Relaxed structures: R-3m NaHoS2(10-14) on Fm-3m KI(100)

4 cells of NaHoS2(10-14) on 5 of KI(100), with [04-4-1] along [01-3]; the film is strained by −0.3% and −1.6% in the plane and +0.8% along its normal. The learned potential PET-MAD placed the film on the substrate, for up to three pairs of terminations. DFT then relaxed up to 6 Å on each side of the interface, with the rest of the substrate held and the rest of the film rigid, and the same atoms of each slab alone.

The interface (28 Ho, 30 I, 30 K, 28 Na and 56 S atoms), relaxed in r2SCAN+rVV10:
172
Lattice="4.9589 9.9177 0 -9.9177 4.9589 0 0 0 51.2" pbc="T T F"
I 0.001 0.001 6.575
K -2.477 2.482 6.61
I -4.957 4.96 6.575
I 0.001 4.96 6.575
K -7.436 7.441 6.61
K -2.477 7.441 6.61
K 2.482 7.441 6.61
I -4.957 9.918 6.575
I 0.001 9.919 6.575
K -2.477 12.399 6.61
I -2.483 2.48 10.098
K -9.906 4.968 10.081
K -4.947 4.968 10.081
K 0.012 4.968 10.081
I -7.442 7.439 10.098
I -2.483 7.439 10.098
I 2.476 7.439 10.098
K -4.947 9.927 10.081
K 0.012 9.927 10.081
I -2.483 12.398 10.098
I 0 0 13.595
K -2.479 2.479 13.595
I -4.959 4.959 13.595
I 0 4.959 13.595
K -7.438 7.438 13.595
K -2.479 7.438 13.595
K 2.479 7.438 13.595
I -4.959 9.918 13.595
I 0 9.918 13.595
K -2.479 12.397 13.595
K 0 0 17.101
I -2.479 2.479 17.101
K -4.959 4.959 17.101
K 0 4.959 17.101
I -7.438 7.438 17.101
I -2.479 7.438 17.101
I 2.479 7.438 17.101
K -4.959 9.918 17.101
K 0 9.918 17.101
I -2.479 12.397 17.101
K -7.404 7.419 20.522
I -9.91 4.968 20.551
I 0.015 4.967 20.599
K -2.492 7.422 20.628
K 2.487 7.449 20.569
I -4.963 9.903 20.594
K -2.491 12.368 20.588
K -2.457 2.49 20.654
I -4.947 4.904 20.69
I 0.002 9.924 20.682
I -7.324 7.338 23.907
K -9.825 5.024 23.96
I 2.499 7.635 24.014
K 0.223 5.112 24.082
K -5.117 9.817 24.11
I -2.676 12.158 24.062
I -2.584 7.344 24.195
I -2.237 2.718 24.287
K -5.025 4.78 24.316
K -0.082 9.918 24.257
S -0.15 5.915 27.223
S -1.259 9.739 27.321
S 1.031 2.295 27.389
Ho -2.419 7.323 27.401
Ho -1.309 3.503 27.481
S -3.703 4.877 27.517
Na -6.299 6.207 27.548
Na 1.29 8.378 27.488
S -4.812 8.693 27.502
Na -7.492 9.746 27.545
S -2.524 13.58 27.537
S 2.575 10.917 27.643
Ho -3.519 11.133 27.63
Na -0.013 12.243 27.607
S -5.97 12.289 27.615
Ho -4.864 14.758 27.822
S -2.512 7.278 30.132
S -1.329 3.561 30.173
Na 0.033 6.045 30.209
Ho -3.701 4.851 30.263
Na -8.661 7.357 30.302
Ho -4.887 8.559 30.268
Na -1.158 9.755 30.263
S -3.707 11.006 30.268
Ho 2.48 11.023 30.325
Ho -6.149 12.242 30.326
S -6.076 6.142 30.409
S 1.377 8.54 30.41
S -7.298 9.815 30.4
S 0.115 12.302 30.422
Na -2.41 13.541 30.364
S -5 14.731 30.388
S -3.688 4.818 33.039
S -4.928 8.537 33.039
S 2.51 11.016 33.039
S -6.168 12.256 33.039
Na -1.138 3.617 33.13
Ho -6.095 6.095 33.132
Na -2.378 7.336 33.13
Ho 1.343 8.575 33.132
Ho -7.335 9.815 33.132
Na -3.618 11.055 33.13
Ho 0.103 12.294 33.132
Na -4.858 14.774 33.13
S -7.267 3.656 33.224
S 0.171 6.136 33.224
S -8.507 7.376 33.224
S -1.069 9.855 33.224
S -6.119 6.074 35.859
S 1.319 8.553 35.859
S -7.359 9.793 35.859
S 0.08 12.272 35.859
S -1.02 3.673 36.045
S -9.698 4.912 36.045
Na -3.569 4.873 35.951
Ho 0.152 6.112 35.952
Ho -8.526 7.351 35.952
S -2.26 7.392 36.045
Na -4.809 8.592 35.951
Ho -1.088 9.831 35.952
S -3.499 11.111 36.045
Na 2.629 11.071 35.951
Na -6.048 12.311 35.951
Ho -2.327 13.55 35.952
S 0.129 6.09 38.679
S -8.549 7.33 38.679
S -1.111 9.809 38.679
S -2.351 13.528 38.679
Na -4.76 2.409 38.771
Ho -1.039 3.649 38.773
Ho -9.717 4.888 38.773
Na -6 6.129 38.771
Ho -2.279 7.368 38.773
Na 1.439 8.608 38.771
Na -7.239 9.848 38.771
Ho -3.518 11.087 38.773
S -2.211 1.21 38.865
S -3.45 4.929 38.865
S -4.69 8.648 38.865
S -5.93 12.367 38.865
S -1.069 3.643 41.523
S -9.747 4.883 41.523
S -2.308 7.363 41.523
S -3.548 11.082 41.523
Ho -2.219 1.192 41.627
S -4.653 2.447 41.643
Na -7.213 3.66 41.633
Ho -3.459 4.911 41.627
Na 0.225 6.139 41.633
S -5.893 6.167 41.643
Na -8.453 7.379 41.633
Ho -4.698 8.631 41.627
S 1.545 8.646 41.643
S -7.133 9.886 41.643
Na -1.015 9.858 41.633
Ho -5.938 12.35 41.627
Ho -4.785 2.401 44.291
Ho -6.025 6.12 44.291
Ho 1.413 8.6 44.291
Ho -7.265 9.839 44.291
Na -0.951 3.679 44.448
Na -9.629 4.918 44.448
S -3.582 4.868 44.364
Na -2.19 7.398 44.448
S -4.822 8.587 44.364
Na -3.43 11.117 44.448
S 2.617 11.066 44.364
S -6.061 12.306 44.364
S -7.079 3.701 44.596
S 0.36 6.181 44.596
S -8.318 7.421 44.596
S -0.88 9.9 44.596

The strained slab of R-3m NaHoS2(10-14) alone (28 Ho, 28 Na and 56 S atoms), relaxed in r2SCAN+rVV10:
112
Lattice="4.9589 9.9177 0 -9.9177 4.9589 0 0 0 30.72" pbc="T T F"
S 1.132 2.302 6.754
S -0.107 6.021 6.754
S -1.347 9.74 6.753
S -2.587 13.46 6.753
Na -6.22 6.051 6.868
Na 1.219 8.529 6.864
Na -7.459 9.769 6.87
Na -0.022 12.249 6.871
S -3.575 4.865 6.978
S -4.815 8.584 6.977
S 2.623 11.064 6.977
S -6.055 12.303 6.977
Ho -1.147 3.609 7.065
Ho -2.386 7.328 7.065
Ho -3.626 11.047 7.064
Ho -4.866 14.766 7.064
S -1.278 3.565 9.682
Ho -3.703 4.823 9.7
Na 0.057 6.078 9.682
Na -8.622 7.317 9.685
S -2.518 7.285 9.682
Ho -4.942 8.542 9.701
Na -1.183 9.796 9.683
S -3.758 11.004 9.681
Ho 2.496 11.021 9.7
Ho -6.182 12.261 9.7
Na -2.424 13.516 9.687
S -4.997 14.723 9.681
S -6.077 6.098 9.806
S 1.361 8.578 9.806
S -7.317 9.818 9.806
S 0.121 12.297 9.806
S -3.71 4.811 12.446
S -4.949 8.531 12.446
S 2.489 11.01 12.446
S -6.189 12.25 12.446
Na -1.16 3.61 12.538
Ho -6.117 6.089 12.539
Na -2.4 7.33 12.538
Ho 1.321 8.569 12.539
Ho -7.357 9.808 12.539
Na -3.64 11.049 12.538
Ho 0.081 12.288 12.539
Na -4.879 14.768 12.538
S -7.289 3.65 12.632
S 0.149 6.13 12.632
S -8.529 7.369 12.632
S -1.09 9.849 12.632
S -6.14 6.067 15.266
S 1.298 8.547 15.266
S -7.38 9.787 15.266
S 0.058 12.266 15.266
Na -3.591 4.866 15.358
Ho 0.13 6.105 15.36
Ho -8.548 7.345 15.36
Na -4.83 8.585 15.358
Ho -1.109 9.825 15.36
Na 2.608 11.065 15.358
Na -6.07 12.305 15.358
Ho -2.349 13.544 15.36
S -1.042 3.667 15.452
S -9.719 4.906 15.452
S -2.281 7.386 15.452
S -3.521 11.105 15.452
S 0.107 6.084 18.087
S -8.571 7.324 18.087
S -1.133 9.803 18.087
S -2.372 13.522 18.087
Na -4.782 2.403 18.178
Ho -1.06 3.642 18.18
Ho -9.739 4.882 18.18
Na -6.021 6.122 18.178
Ho -2.3 7.361 18.18
Na 1.417 8.602 18.178
Na -7.261 9.842 18.178
Ho -3.54 11.081 18.18
S -2.232 1.203 18.273
S -3.472 4.923 18.273
S -4.712 8.642 18.273
S -5.952 12.361 18.273
S -1.09 3.637 20.93
S -2.33 7.356 20.93
S -3.57 11.075 20.93
S -4.809 14.795 20.93
Ho -2.241 1.186 21.035
S -4.675 2.441 21.05
Na -7.235 3.654 21.041
Ho -3.48 4.905 21.035
Na 0.203 6.133 21.041
S -5.915 6.16 21.05
Na -8.475 7.373 21.041
Ho -4.72 8.624 21.035
S 1.524 8.64 21.05
S -7.154 9.88 21.05
Na -1.036 9.852 21.041
Ho -5.96 12.343 21.035
Ho -6.047 6.114 23.698
Ho 1.392 8.593 23.698
Ho -7.286 9.833 23.698
Ho 0.152 12.312 23.698
S -3.603 4.862 23.771
S -4.843 8.581 23.771
S 2.595 11.06 23.771
S -6.083 12.3 23.771
Na -0.972 3.672 23.855
Na -9.65 4.912 23.855
Na -2.212 7.391 23.855
Na -3.452 11.111 23.855
S -7.1 3.695 24.004
S 0.338 6.175 24.004
S -8.34 7.414 24.004
S -0.902 9.894 24.004
